Relaxed surfaces of MgHg2 (I4/mmm)

Miller indices refer to the conventional cell with roughly a = 3.8 Å, c = 8.8 Å. A slab's termination, or an adsorbate's site, needn't be the most stable one. Unless it was free, the lattice is the bulk crystal's, which may come from another functional.

A (110) slab (12 Hg and 6 Mg atoms), relaxed in PBEsol:
18
Lattice="5.1299 0 0 -2.3023 4.5843 0 0 0 27.7854" pbc="T T F"
Hg 2.666 1.52 7.107
Hg 0.162 3.064 7.107
Mg 0 0 7.281
Mg 1.414 2.292 9.846
Hg 3.884 0.768 9.916
Hg -1.057 3.816 9.916
Mg 0 0 12.565
Hg 2.647 1.532 12.566
Hg 0.181 3.052 12.566
Hg 3.897 0.76 15.22
Mg 1.414 2.292 15.22
Hg -1.07 3.824 15.22
Mg 0 0 17.939
Hg 2.659 1.524 17.87
Hg 0.168 3.06 17.87
Mg 1.414 2.292 20.504
Hg 3.878 0.772 20.679
Hg -1.05 3.812 20.679

A (111) slab (20 Hg and 10 Mg atoms), relaxed in PBEsol with the first 12 atoms held:
30
Lattice="5.3862 0 0 -2.6931 9.1382 0 0 0 26.7581" pbc="T T F"
Hg 0 8.943 11.02
Hg 0 1.193 11.448
Mg 2.693 2.585 11.878
Hg 0 3.977 12.307
Hg 2.693 5.365 12.735
Mg 0 6.757 13.164
Hg 2.693 8.149 13.594
Hg 2.693 0.399 14.022
Mg 0 1.791 14.451
Hg 2.693 3.183 14.88
Hg 0 4.572 15.309
Mg 2.693 5.964 15.738
Hg 0.6 5.444 7.149
Hg 3.243 6.79 7.551
Mg 0.369 8.265 8.139
Hg 0.273 0.528 8.338
Hg 2.896 1.951 8.676
Mg 0.137 3.308 9.196
Hg 2.816 4.668 9.664
Hg 0.101 6.108 10.226
Mg 2.744 7.505 10.589
Hg -0.007 7.408 16.165
Hg 2.687 8.83 16.475
Mg 2.67 1.088 17.127
Hg -0.038 2.514 17.637
Hg 2.65 3.828 18.004
Mg -0.049 5.339 18.245
Hg 2.643 6.585 18.851
Mg -0.027 0.216 19.278
Hg -0.035 8.179 19.252

A (211) slab (18 Hg and 9 Mg atoms), relaxed in PBEsol:
27
Lattice="5.1299 0 0 0.8885 7.3849 0 0 0 28.808" pbc="T T F"
Hg 4.568 2.873 7.286
Mg 2.07 4.238 7.902
Hg 4.607 5.737 8.173
Hg 2.018 7.097 8.706
Mg 3.624 1.072 9.345
Hg 1.03 2.447 9.952
Hg 3.536 3.89 10.577
Mg 0.881 5.311 11.036
Hg 3.356 6.736 11.576
Hg 4.95 0.765 12.168
Mg 2.318 2.208 12.73
Hg 4.813 3.666 13.304
Hg 2.134 5.124 13.854
Mg 4.605 6.573 14.404
Hg 1.057 0.637 14.954
Hg 3.508 2.095 15.504
Mg 0.873 3.553 16.078
Hg 3.371 4.996 16.64
Hg 5.853 6.41 17.232
Mg 2.309 0.45 17.772
Hg 4.785 1.871 18.231
Hg 2.161 3.314 18.856
Mg 4.697 4.689 19.463
Hg 2.061 6.049 20.102
Hg 3.713 0.024 20.635
Mg 1.121 1.523 20.906
Hg 3.752 2.888 21.522

A (101) slab (8 Hg and 4 Mg atoms), relaxed in PBEsol:
12
Lattice="3.8086 0 0 -1.9043 4.7634 0 0 0 27.1194" pbc="T T F"
Hg 1.904 0.045 7.13
Mg 1.904 2.897 8.273
Hg 0 0.964 9.439
Hg 0 3.702 10.655
Mg 1.904 1.657 11.8
Hg 1.904 4.371 12.993
Hg 0 2.306 14.126
Mg 1.904 0.257 15.319
Hg 1.904 2.975 16.465
Hg 0 0.95 17.68
Mg 0 3.78 18.846
Hg 1.904 1.869 19.989
